Relaxed crystal structures

Ag2GeO3 (Cmc21), relaxed in r2SCAN+rVV10:
{"group": "Cmc2_1", "cell": {"a": 9.747, "b": 6.771, "c": 5.099}, "sites": [["Ag", "8b", 0.1488, 0.4087, 0.03], ["Ge", "4a", 0, 0.1391, 0.5318], ["O", "4a", 0, 0.1005, 0.8814], ["O", "8b", 0.1502, 0.2619, 0.4494]]}

NaAgF4 (Cmc21), relaxed in r2SCAN+rVV10:
{"group": "Cmc2_1", "cell": {"a": 5.371, "b": 11.39, "c": 5.209}, "sites": [["Na", "4a", 0, 0.1116, 0.333], ["Ag", "4a", 0, 0.6208, 0.8248], ["F", "8b", 0.2528, 0.0349, 0.0178], ["F", "8b", 0.2556, 0.2101, 0.6408]]}

LiAgF4 (Cmc21), relaxed in r2SCAN+rVV10:
{"group": "Cmc2_1", "cell": {"a": 5.217, "b": 11.515, "c": 4.735}, "sites": [["Li", "4a", 0, 0.0814, 0.325], ["Ag", "4a", 0, 0.6247, 0.7594], ["F", "8b", 0.2416, 0.0536, -0.0012], ["F", "8b", 0.2454, 0.1868, 0.5105]]}

CsAgF4 (Cmc21), relaxed in r2SCAN:
{"group": "Cmc2_1", "cell": {"a": 6.314, "b": 14.567, "c": 5.584}, "sites": [["Cs", "4a", 0, 0.1367, 0.43], ["Ag", "4a", 0, 0.5896, 0.9903], ["F", "8b", 0.2892, 0.0115, 0.1313], ["F", "8b", 0.285, 0.1724, 0.8777]]}

CsAgF4 (Cmc21), relaxed in r2SCAN+rVV10:
{"group": "Cmc2_1", "cell": {"a": 6.159, "b": 14.543, "c": 5.463}, "sites": [["Cs", "4a", 0, 0.1397, 0.43], ["Ag", "4a", 0, 0.5877, 1.003], ["F", "8b", 0.285, 0.0074, 0.14], ["F", "8b", 0.2789, 0.1719, 0.8965]]}

AgAuF4 (Cmc21), relaxed in r2SCAN+rVV10:
{"group": "Cmc2_1", "cell": {"a": 5.653, "b": 11.672, "c": 5.378}, "sites": [["Ag", "4a", 0, 0.1101, 0.333], ["Au", "4a", 0, 0.6248, 0.8136], ["F", "8b", 0.2566, 0.046, 0.0078], ["F", "8b", 0.2596, 0.2026, 0.6183]]}

CsCuF4 (Cmc21), relaxed in r2SCAN+rVV10:
{"group": "Cmc2_1", "cell": {"a": 6, "b": 14.251, "c": 5.374}, "sites": [["Cs", "4a", 0, 0.1401, 0.43], ["Cu", "4a", 0, 0.5844, 0.9986], ["F", "8b", 0.2974, 0.0108, 0.1282], ["F", "8b", 0.2925, 0.1635, 0.9028]]}

PaF5 (Cmc21), relaxed in r2SCAN:
{"group": "Cmc2_1", "cell": {"a": 5.663, "b": 14.606, "c": 4.977}, "sites": [["Pa", "4a", 0, 0.1622, 0.25], ["F", "4a", 0, 0.1146, 0.8544], ["F", "8b", 0.2601, 0.2548, 0.0471], ["F", "8b", 0.2505, 0.0688, 0.3399]]}

LiAuF4 (Cmc21), relaxed in r2SCAN+rVV10:
{"group": "Cmc2_1", "cell": {"a": 5.303, "b": 11.991, "c": 4.73}, "sites": [["Li", "4a", 0, 0.0845, 0.325], ["Au", "4a", 0, 0.6221, 0.764], ["F", "8b", 0.2382, 0.057, 0.0026], ["F", "8b", 0.2457, 0.1812, 0.5152]]}

NaAuCl4 (Cmc21), relaxed in r2SCAN:
{"group": "Cmc2_1", "cell": {"a": 6.846, "b": 12.847, "c": 7.478}, "sites": [["Na", "4a", 0, 0.1118, 0.355], ["Au", "4a", 0, 0.6096, 0.6453], ["Cl", "8b", 0.263, 0.0086, 0.0613], ["Cl", "8b", 0.2618, 0.2272, 0.72]]}

LiAuF4 (Cmc21), relaxed in r2SCAN+rVV10:
{"group": "Cmc2_1", "cell": {"a": 5.334, "b": 10.239, "c": 5.599}, "sites": [["Li", "4a", 0, 0.0726, 0.309], ["Au", "4a", 0, 0.6403, 0.6702], ["F", "8b", 0.2403, -0.0162, 0.0721], ["F", "8b", 0.2594, 0.2696, 0.7649]]}

LiAgF4 (Cmc21), relaxed in r2SCAN+rVV10:
{"group": "Cmc2_1", "cell": {"a": 5.266, "b": 9.961, "c": 5.516}, "sites": [["Li", "4a", 0, 0.0761, 0.309], ["Ag", "4a", 0, 0.6349, 0.6769], ["F", "8b", 0.2426, -0.0098, 0.0623], ["F", "8b", 0.2577, 0.2628, 0.7899]]}

LiAgF4 (Cmc21), relaxed in r2SCAN+rVV10:
{"group": "Cmc2_1", "cell": {"a": 5.251, "b": 5.603, "c": 9.682}, "sites": [["Li", "4a", 0, 0.534, 0.086], ["Ag", "4a", 0, 0.0972, 0.3558], ["F", "8b", 0.253, 0.2714, -0.0165], ["F", "8b", 0.2465, 0.469, 0.2339]]}

LiAgF4 (I4/mcm), relaxed in r2SCAN+rVV10:
{"group": "I4/mcm", "cell": {"a": 5.246, "c": 9.967}, "sites": [["Li", "4a", 0, 0, 0.25], ["Ag", "4d", 0, 0.5, 0], ["F", "16l", 0.1872, 0.6872, 0.1344]]}
